Relaxed point defects in Ag3SbSe2S2 (C2)

Each is one defect in a periodic cell, named by the atoms that it adds and removes. Nearby atoms may have rearranged, and its site needn't be the most stable one. Unless it was free, the lattice is the bulk crystal's, which may come from another functional.

One interstitial C atom (Ag18CS12Sb6Se12), loosely relaxed in r2SCAN+rVV10:
49
Lattice="3.5941 -8.5355 5.2647 3.5941 8.5355 5.2647 -5.4537 0 11.0233" pbc="T T T"
S 0.456 -1.172 1.859
Ag 1.37 -0.121 3.97
Se -0.715 1.602 4.509
Ag 3.567 -7.762 5.363
Se 1.265 -1.46 6.217
Se 1.359 4.385 6.156
Ag -0.805 -3.328 6.839
Ag -0.76 2.747 6.797
S 3.916 1.542 7.127
S -2.286 -1.329 7.325
Sb 2.234 6.043 7.886
Sb 2.159 0.152 7.952
Sb 2.231 -5.09 8.069
S 0.353 1.524 8.71
S 0.145 -4.255 8.949
Ag 5.077 -2.786 9.205
Ag 5.03 2.394 9.174
Ag -1.215 -0.318 9.351
Ag -0.85 5.093 9.376
Se 3.276 4.551 9.667
Se 2.904 -1.334 9.861
Se -3.167 1.592 10.047
Ag 1.239 3.189 10.426
Ag 0.719 -8.045 10.686
Ag 0.547 -2.379 10.667
Se 4.945 1.699 11.621
Se -1.518 -1.151 11.749
Se -1.239 4.297 11.868
Ag 2.914 -0.03 12.179
Ag -3.372 -3.042 12.5
S 1.117 1.733 12.453
Ag -3.451 2.261 12.512
S 1.226 -3.969 12.723
Sb -0.511 -5.383 13.54
Sb -0.353 0.176 13.611
Sb -0.324 6.011 13.803
S 3.942 -1.33 14.072
S -2.375 -4.214 14.461
S -2.246 1.483 14.464
Ag 2.279 2.279 14.551
Se 0.446 4.299 15.471
Ag -2.08 -2.128 15.937
Se 0.546 -1.784 15.946
Ag -1.891 3.372 16.202
C 0.706 -3.277 17.037
Se 2.164 1.566 17.018
S -0.607 -3.844 17.916
Ag 0.276 -0.115 18.011
S 1.5 -1.181 19.887

One interstitial C atom (Ag18CS12Sb6Se12, charge -2), relaxed in r2SCAN+rVV10:
49
Lattice="3.5941 -8.5355 5.2647 3.5941 8.5355 5.2647 -5.4537 0 11.0233" pbc="T T T"
S 0.918 -1.279 1.802
Ag 1.52 -0.093 3.955
Ag 1.957 4.657 3.952
Se -0.195 2.182 4.225
Ag 3.461 -8.161 5.326
Ag 3.133 3.431 6.141
Ag 3.295 -2.958 6.211
Se 1.368 -1.271 6.228
S -2.046 -1.129 6.326
Se 1.15 5.125 6.604
Ag -0.547 -3.297 6.664
Ag -0.387 2.778 6.746
S 4.123 1.414 7.149
Sb 2.036 -5.01 7.714
Sb 2.454 0.019 8.208
Sb 2.496 6.839 8.282
S 0.69 1.665 8.641
S 0.015 -4.178 8.891
Ag 5.045 2.202 9.332
Se 3.279 4.615 9.394
Se -3.163 1.009 9.709
Ag -0.553 0.058 9.918
Se 3.51 -1.9 10.225
Ag 1.229 -7.31 10.489
Ag 1.224 3.401 10.538
Ag 0.949 -2.509 10.628
C 0.212 6.735 10.823
Ag 2.409 -0.138 11.65
Se -0.636 5.175 11.56
Se 4.865 1.365 11.734
Se -1.231 -1.504 11.75
Ag -3.35 2.101 11.944
Ag -3.222 -3.407 12.424
S 1.035 1.671 12.438
S 1.17 -4.395 12.638
Sb -0.574 -5.802 13.435
Sb -0.477 0.104 13.668
S -2.27 1.573 14.124
Sb -0.153 6.245 14.133
S -2.297 -4.529 14.424
Ag 1.291 -2.853 14.475
Ag 1.786 2.658 14.612
S 3.152 -1.157 14.669
Se -0.363 4.055 15.451
Se -0.575 -1.596 15.714
Se 2.37 1.295 16.732
Ag 0.545 -0.402 17.717
S -0.228 -4.172 17.848
S 1.226 -1.47 19.841

One interstitial C atom (Ag18CS12Sb6Se12, charge -4), loosely relaxed in r2SCAN+rVV10:
49
Lattice="3.5941 -8.5355 5.2647 3.5941 8.5355 5.2647 -5.4537 0 11.0233" pbc="T T T"
S 1.051 -1.591 2.03
Ag 1.159 -0.29 4.268
Se -0.166 2.064 4.55
Ag 3.636 -2.861 5.391
Se 1.148 -2.349 5.956
Se 1.799 4.544 6.366
Ag -0.576 3.35 6.961
Sb 2.24 0.244 7.542
S 4.153 1.699 7.712
Sb 2.173 -5.324 7.832
Sb 2.56 6.165 8.192
S 0.706 1.832 8.641
S 0.017 -5.033 8.896
Ag 4.414 -2.942 9.419
Se 2.389 -1.343 9.637
Ag 5.851 2.316 9.642
Ag 0.004 -2.649 9.857
Ag -0.373 0.071 9.916
Se 3.668 4.387 9.977
Se -2.412 -1.463 10.14
Se -0.362 4.931 10.285
Se -2.793 1.134 10.415
C 0.4 6.646 10.52
Ag 1.368 2.957 10.933
Ag 1.479 -7.433 11.093
Ag -5.073 0.325 11.384
Ag 2.591 0.294 11.646
S 1.504 6.974 11.736
Se 5.158 1.039 11.8
Ag -3.101 -3.538 11.952
S 0.995 -3.642 12.089
Se -0.728 -7.042 12.336
Ag -3.113 2.276 12.658
S 0.901 1.393 13.039
Ag 1.974 4.904 12.973
Sb -1.59 5.948 13.323
Ag 1.895 -1.936 13.508
Sb -0.956 -0.207 13.592
Sb 0.035 -5.082 13.866
S -2.22 -4.277 14.193
S 3.556 -0.62 14.73
S -2.35 1.308 14.837
Se -0.102 4.227 14.79
Ag 1.622 2.057 15.414
Se 0.149 -1.291 15.646
Ag -1.576 3.032 16.618
Ag 0.45 0.148 17.805
S -0.112 -3.893 18.243
S 0.891 -1.068 20.069

One interstitial C atom (Ag18CS12Sb6Se12, charge -3, atomic moments summing to 0.7 μB), loosely relaxed in r2SCAN+rVV10:
49
Lattice="3.5941 -8.5355 5.2647 3.5941 8.5355 5.2647 -5.4537 0 11.0233" pbc="T T T"
S 0.692 -1.25 1.774
Ag 1.719 -0.382 3.914
Se -0.371 1.502 4.529
Ag 3.315 -2.385 5.468
Se 1.671 4.442 6.283
Se 1.24 -1.151 6.369
Ag -0.511 2.753 6.828
Ag -0.621 -3.233 6.916
S 3.988 -4.215 7.216
S 4.006 1.666 7.251
S -2.056 -1.204 7.487
Sb 2.217 6.396 7.915
Sb 2.177 -5.515 8.067
Sb 2.238 0.354 8.175
S 0.414 1.704 8.926
S 0.392 -4.229 8.975
Ag 5.132 -3.143 9.165
Ag 5.178 2.695 9.248
Ag -1.115 4.636 9.417
Ag -1.306 -0.022 9.586
Se 3.27 4.75 9.673
Se -3.408 1.702 9.853
Se 3.193 -1.231 9.953
Ag 1.252 3.491 10.674
Ag 0.964 -2.266 10.828
Ag 1.168 -7.859 11.049
Se 4.889 1.459 11.537
Se -1.248 -1.262 11.824
Se -1.078 4.006 11.887
Ag -3.231 -3.218 12.201
Ag -3.38 2.503 12.301
S 1.369 1.567 12.442
S 1.269 -4.137 12.599
Ag 2.85 -0.495 12.56
Sb -0.668 6.354 12.87
Sb -0.801 -5.351 13.198
Sb -0.274 0.259 13.676
S -2.255 1.562 14.341
S -2.326 -3.896 14.462
Ag 2.028 2.57 14.67
S 3.37 -1.413 14.852
Se 0.413 4.712 15.003
Se 0.442 -1.92 15.704
Ag -1.675 3.552 16.003
C 2.182 -1.113 16.156
Ag -1.863 -7.987 16.276
Se 2.13 0.839 16.659
Ag -0.344 -0.472 17.739
S 1.254 -1.249 19.604

One interstitial C atom (Ag18CS12Sb6Se12, charge -1, atomic moments summing to 0.7 μB), loosely relaxed in r2SCAN+rVV10:
49
Lattice="3.5941 -8.5355 5.2647 3.5941 8.5355 5.2647 -5.4537 0 11.0233" pbc="T T T"
S 0.374 -1.021 1.859
Ag 1.428 -0.061 3.968
Se -0.676 1.634 4.53
Ag 3.408 -7.816 5.221
Ag 3.508 3.429 5.195
Se 1.276 -1.456 6.191
Se 1.278 4.416 6.164
Ag -0.799 -3.338 6.833
Ag -0.73 2.654 6.883
S 3.956 1.518 7.073
S -2.262 -1.4 7.499
Sb 2.209 6.09 7.85
Sb 2.228 0.126 7.934
Sb 2.203 -5.041 8.122
S 0.446 1.495 8.76
S 0.151 -4.149 9.011
Ag 5.167 -3.022 9.094
Ag 4.909 2.35 9.189
Ag -0.82 5.034 9.25
Ag -1.17 -0.31 9.438
Se 3.314 4.632 9.628
Se 3.07 -1.313 9.835
Se -3.252 1.435 10.011
Ag 1.281 3.261 10.409
Ag 0.726 -2.287 10.697
Ag 0.958 -8.293 10.776
Se -1.403 4.02 11.562
Se 4.894 1.744 11.668
Se -1.246 -1.027 11.907
Ag 2.837 -0.012 12.136
S 1.21 1.902 12.514
Ag -3.639 2.1 12.51
S 1.17 -4.089 12.662
Ag -3.114 -2.531 13.011
Sb -0.527 -5.555 13.465
Sb -0.227 0.411 13.783
Sb -0.433 5.83 13.78
S 3.894 -1.328 14.039
S -2.364 -4.397 14.448
S -2.249 1.622 14.453
Ag 1.885 2.762 14.74
Ag -2.111 -2.149 15.84
Se 0.506 -1.928 15.794
Se 0.333 4.661 15.908
C 0.635 -3.499 16.817
Se 2.326 1.394 16.9
S -0.678 -3.953 17.788
Ag 0.315 -0.166 17.773
S 1.399 -1.215 19.777

One interstitial C atom (Ag18CS12Sb6Se12, charge +1, atomic moments summing to 0.7 μB), loosely relaxed in r2SCAN+rVV10:
49
Lattice="3.5941 -8.5355 5.2647 3.5941 8.5355 5.2647 -5.4537 0 11.0233" pbc="T T T"
S 0.396 -1.246 1.866
Ag 1.373 -0.165 3.892
Se -0.604 1.425 4.779
S 4.2 -4.033 6.174
Se 1.368 -1.378 6.248
Se 1.376 4.367 6.243
Ag -0.689 -3.213 6.921
Ag -0.61 2.641 7.067
S 4.039 1.55 7.186
S -2.271 -1.321 7.42
C 4.026 -4.402 7.746
Sb 2.25 0.233 8.025
Sb 2.228 5.952 8.023
Sb 2.22 -5.548 8.236
S 0.44 -4.134 8.952
S 0.483 1.513 8.976
Ag 5.075 -3.115 9.104
Ag 5.203 2.555 9.176
Ag -1.204 -0.29 9.405
Se 3.099 -1.354 9.81
Se 3.219 4.425 9.803
Se -3.215 1.572 10.082
Ag 0.7 -8.108 10.818
Ag 0.804 -2.255 10.775
Ag 1.014 3.397 10.762
Se 4.976 1.578 11.546
Se -1.261 4.317 11.731
Se -1.432 -1.279 11.759
Ag 2.985 -0.3 12.14
Ag -3.51 -3.102 12.317
Ag -3.401 2.63 12.493
S 1.268 -4.11 12.637
S 1.384 1.574 12.646
Sb -0.515 -5.416 13.512
Sb -0.468 0.319 13.46
Sb -0.47 5.899 13.533
S 3.991 -1.339 14.163
S -2.335 -4.083 14.27
S -2.311 1.562 14.41
Ag 2.385 -3.208 14.656
Ag 2.454 2.509 14.696
Se 0.47 -1.205 15.252
Se 0.43 4.344 15.31
Ag -1.921 -1.8 16.01
Ag -1.875 -7.985 16.248
Ag -1.829 3.395 16.301
Se 2.143 1.523 17.043
Ag 0.177 -0.317 17.675
S 1.309 -1.339 19.658

One interstitial C atom (Ag18CS12Sb6Se12, charge +4), loosely relaxed in r2SCAN+rVV10:
49
Lattice="3.5941 -8.5355 5.2647 3.5941 8.5355 5.2647 -5.4537 0 11.0233" pbc="T T T"
S 0.349 -1.199 1.753
Ag 1.128 0.048 3.737
Se -0.743 1.749 4.56
Ag 3.508 -2.539 5.216
Ag 3.399 -7.703 5.559
Ag 3.378 3.015 5.57
Se 1.491 4.718 5.779
Se 1.279 -1.297 5.995
Ag -0.471 3.159 6.727
Ag -0.806 -2.639 6.977
S 4.096 -4.079 7.201
S -2.406 -0.444 7.29
S 4.024 1.461 7.441
Sb 2.221 5.904 7.902
Sb 2.16 -5.243 7.975
Sb 2.105 0.147 7.976
Ag 5.45 -2.312 8.578
S 0.401 1.685 8.59
S 0.302 -3.968 8.838
Ag 5.053 2.788 9.38
Ag -1.435 0.366 9.539
Se 3.133 -1.439 9.685
Ag -1.001 5.161 9.746
Se 2.993 4.51 9.901
Se -3.473 1.777 10.375
Ag 1.035 2.837 10.732
Ag 1.036 -2.637 10.886
Se -1.175 -1.293 11.521
Se 4.678 1.634 11.611
Se -1.187 3.869 11.895
Ag 2.853 -0.509 11.988
Ag -3.185 -2.707 12.348
C -0.473 8.04 12.815
S 1.431 1.347 12.852
Ag -3.274 2.611 12.926
S 1.274 -4.046 12.97
Sb -0.579 -5.475 13.533
Sb -0.444 0.032 13.548
Sb 0.337 5.047 13.547
S 3.888 -1.51 14.025
S -1.207 7.063 14.046
S -2.427 -4.108 14.276
S -2.181 1.284 14.663
Ag 2.346 2.699 14.749
Se 0.371 -1.666 15.299
Ag 4.175 0.592 15.378
Se 0.248 3.904 15.797
Se 2.096 0.798 17.139
Ag -0.368 -0.334 17.265

One interstitial Ni atom (Ag18NiS12Sb6Se12, charge +2, atomic moments summing to 1.8 μB), loosely relaxed in r2SCAN+rVV10:
49
Lattice="3.5941 -8.5355 5.2647 3.5941 8.5355 5.2647 -5.4537 0 11.0233" pbc="T T T"
S 0.561 -1.325 1.808
Ag 1.574 -0.168 3.753
Se -0.398 1.581 4.555
Ag 3.572 -7.976 5.261
Ag 3.564 -2.298 5.27
Ag 3.572 3.358 5.27
Se 1.369 -1.179 6.151
Se 1.297 4.307 6.253
Ag -0.739 2.556 6.916
S 4.056 -4.17 7.065
S -2.593 -1.324 7.245
Ag -0.486 -2.71 7.306
S 3.959 1.666 7.263
Sb 2.392 5.886 7.903
Sb 2.273 -5.48 7.97
Sb 2.218 0.257 8.057
S 0.293 1.419 8.861
S 0.51 -4.194 8.955
Ag 5.051 -3.286 9.148
Ag -1.235 -0.543 9.28
Ag 5.032 2.569 9.311
Se 3.115 -1.355 9.816
Se -3.215 1.4 9.987
Se 2.935 4.571 10.042
Ag 0.854 -7.642 10.764
Ag 0.841 -2.274 10.773
Ag 0.863 2.958 10.779
Ni 0.855 5.673 10.774
Se -1.222 4.565 11.498
Se 4.911 1.391 11.573
Se -1.427 -1.358 11.733
Ag 2.928 -0.541 12.266
Ag -3.344 2.564 12.251
Ag -3.355 -3.281 12.417
S 1.181 -4.194 12.613
S 1.406 1.42 12.706
Sb -0.524 0.255 13.488
Sb -0.587 -5.487 13.576
Sb -0.702 5.881 13.641
Ag 2.182 -2.694 14.248
S 4.29 -1.313 14.311
S -2.252 1.673 14.297
S -2.362 -4.173 14.495
Ag 2.419 2.566 14.656
Se 0.39 4.317 15.308
Se 0.309 -1.188 15.396
Se 2.111 1.551 17.002
Ag 0.118 -0.184 17.787
S 1.131 -1.329 19.747

One interstitial Ni atom (Ag18NiS12Sb6Se12, charge +4), loosely relaxed in r2SCAN+rVV10:
49
Lattice="3.5941 -8.5355 5.2647 3.5941 8.5355 5.2647 -5.4537 0 11.0233" pbc="T T T"
S 0.578 -1.269 1.779
Ag 1.512 0.066 3.615
Se -0.408 1.662 4.63
Ag 3.581 -7.867 5.258
Ag 3.587 -2.463 5.299
Ag 3.589 3.332 5.283
Se 1.479 -1.08 6.017
Se 1.296 4.244 6.201
Ag -0.733 2.59 7.041
S 4.152 -4.212 7.074
Ag -0.352 -2.614 7.1
S 3.947 1.719 7.318
Sb 2.397 5.884 7.756
Sb 2.307 -5.45 7.988
Sb 2.26 0.217 8.073
S 0.527 -4.108 8.86
S 0.315 1.341 8.881
Ag 5.074 -3.225 9.148
S 0.757 7.133 9.103
Ag -1.216 -0.638 9.191
Ag 4.969 2.616 9.395
Se 3.12 -1.386 9.838
Se -3.225 1.369 9.909
Se 2.819 4.576 10.043
Ag 0.866 -7.612 10.769
Ag 0.853 -2.335 10.783
Ag 0.878 2.919 10.802
Ni 0.878 5.659 10.773
Se -1.076 4.568 11.476
Se 4.937 1.381 11.623
Se -1.414 -1.378 11.695
Ag -3.218 2.593 12.139
Ag 2.983 -0.633 12.329
Ag -3.363 -3.232 12.412
S 0.974 7.107 12.463
S 1.219 -4.123 12.692
S 1.437 1.328 12.69
Sb -0.523 0.209 13.467
Sb -0.578 -5.447 13.557
Sb -0.685 5.859 13.782
S -2.175 1.748 14.228
Ag 2.105 -2.604 14.421
S -2.397 -4.188 14.483
Ag 2.46 2.622 14.513
Se 0.422 4.248 15.36
Se 0.247 -1.116 15.504
Se 2.146 1.653 16.916
Ag 0.236 0.003 17.892
S 1.153 -1.279 19.778

One interstitial Ni atom (Ag18NiS12Sb6Se12), loosely relaxed in r2SCAN+rVV10:
49
Lattice="3.5941 -8.5355 5.2647 3.5941 8.5355 5.2647 -5.4537 0 11.0233" pbc="T T T"
S 0.479 -1.266 1.887
Ag 1.648 -0.456 3.925
Se -0.294 1.649 4.427
Ag 3.599 3.246 5.357
Ag 3.692 -2.159 5.452
Se 1.34 -1.285 6.321
Se 1.367 4.264 6.274
Ag -0.741 2.455 6.843
Ag -0.781 -3.021 6.936
S 4.097 -4.126 7.147
S 4.108 1.505 7.256
Sb 2.232 -5.36 7.957
Sb 2.189 6.006 7.974
Sb 2.241 0.255 8.115
S 0.408 -4.094 8.871
S 0.364 1.504 8.891
Ag -1.512 -0.218 9.074
Ag 5.146 2.866 9.109
Ag 5.067 -3.204 9.238
Se 3.029 4.461 9.828
Se 3.121 -1.312 9.892
Se -3.274 1.643 10.001
Ag 0.986 -7.586 10.449
Ag 0.812 3.348 10.728
Ag 0.951 -2.431 10.89
Se 4.953 1.62 11.433
Se -1.305 -1.237 11.551
Se -1.502 4.161 11.842
Ag 3.033 -0.225 12.22
Ag -3.264 -3.041 12.448
Ag -3.505 2.353 12.479
S 0.876 7.134 12.466
S 1.35 1.623 12.611
S 1.417 -4.137 12.766
Sb -0.404 0.241 13.418
Sb -0.609 -5.296 13.468
Sb -0.677 5.744 13.649
S 3.914 -1.236 14.309
S -2.221 1.42 14.417
S -2.22 -3.831 14.564
Ag 2.366 2.606 14.68
Ag 2.557 -3.328 14.817
Se 0.563 -1.36 15.312
Se 0.361 4.308 15.444
Ni 2.669 -0.911 16.154
Ag -1.828 -7.981 16.319
Se 2.301 1.301 16.915
Ag 0.199 -0.389 17.703
S 1.234 -1.35 19.783

One interstitial Ni atom (Ag18NiS12Sb6Se12, charge +1, atomic moments summing to 0.9 μB), relaxed in r2SCAN+rVV10:
49
Lattice="3.5941 -8.5355 5.2647 3.5941 8.5355 5.2647 -5.4537 0 11.0233" pbc="T T T"
S 0.412 -1.274 1.956
Ag 1.649 -0.403 3.933
Se -0.283 1.688 4.454
Ag 3.559 -8.039 5.336
Ag 3.5 3.293 5.349
Se 1.39 -1.346 6.276
Se 1.295 4.364 6.345
Ag -0.691 2.485 6.876
Ag -0.752 -2.962 6.994
S 4.131 -4.14 7.131
S 4.07 1.517 7.198
Sb 2.251 -5.34 7.965
Sb 2.249 0.228 8.066
Sb 2.22 5.952 8.113
S 0.463 -4.046 8.903
S 0.402 1.482 8.893
Ag -1.367 -0.3 9.088
Ag 5.109 2.7 9.137
Ag 5.085 -3.25 9.246
Se 3.157 -1.332 9.85
Se 3.071 4.406 9.919
Se -3.259 1.431 10.039
Ag 0.954 -7.471 10.447
Ag 0.8 3.355 10.732
Ag 0.944 -2.344 10.875
Se 4.93 1.599 11.489
Se -1.332 -1.252 11.614
Se -1.493 4.185 11.796
Ag 2.981 -0.254 12.15
Ag -3.489 2.353 12.433
Ag -3.286 -3.007 12.484
S 0.9 7.168 12.477
S 1.34 1.594 12.594
S 1.326 -4.181 12.725
Sb -0.435 0.265 13.442
Sb -0.513 -5.462 13.562
Sb -0.683 5.767 13.616
S 3.951 -1.209 14.227
S -2.244 1.475 14.42
S -2.22 -4.055 14.477
Ag 2.331 2.739 14.553
Ag 2.494 -3.281 14.761
Se 0.569 -1.289 15.305
Se 0.317 4.342 15.451
Ni 2.802 -0.812 16.184
Ag -1.728 -2.26 16.371
Se 2.223 1.512 16.884
Ag 0.217 -0.353 17.71
S 1.214 -1.362 19.761

One interstitial Ni atom (Ag18NiS12Sb6Se12, charge +3, atomic moments summing to 2.5 μB), loosely relaxed in r2SCAN+rVV10:
49
Lattice="3.5941 -8.5355 5.2647 3.5941 8.5355 5.2647 -5.4537 0 11.0233" pbc="T T T"
S 0.56 -1.33 1.789
Ag 1.51 -0.111 3.716
Se -0.389 1.603 4.585
Ag 3.561 -8.012 5.239
Ag 3.578 -2.317 5.261
Ag 3.581 3.344 5.255
Se 1.403 -1.173 6.102
Se 1.322 4.303 6.255
Ag -0.753 2.611 6.926
S 4.064 -4.173 7.05
S -2.575 -1.332 7.245
Ag -0.428 -2.707 7.256
S 3.945 1.681 7.267
Sb 2.277 -5.496 7.946
Sb 2.386 5.893 7.909
Sb 2.223 0.248 8.06
S 0.287 1.41 8.834
S 0.53 -4.188 8.937
Ag 4.994 -3.281 9.15
Ag -1.239 -0.529 9.288
Ag 5.022 2.559 9.324
Se 3.11 -1.358 9.828
Se -3.218 1.373 9.995
Se 2.941 4.557 10.035
Ag 0.868 -7.636 10.74
Ag 0.853 -2.284 10.774
Ag 0.874 2.93 10.762
Ni 0.861 5.666 10.775
Se -1.216 4.54 11.505
Se 4.906 1.362 11.568
Se -1.41 -1.381 11.734
Ag -3.351 2.566 12.238
Ag 2.916 -0.535 12.285
Ag -3.333 -3.275 12.447
S 1.157 -4.175 12.631
S 1.407 1.423 12.72
Sb -0.526 0.252 13.479
Sb -0.591 -5.504 13.588
Sb -0.692 5.883 13.631
Ag 2.129 -2.701 14.309
S 4.277 -1.322 14.314
S -2.253 1.673 14.284
S -2.37 -4.194 14.515
Ag 2.406 2.615 14.665
Se 0.388 4.339 15.328
Se 0.297 -1.158 15.44
Se 2.143 1.529 16.985
Ag 0.143 -0.119 17.828
S 1.121 -1.353 19.746
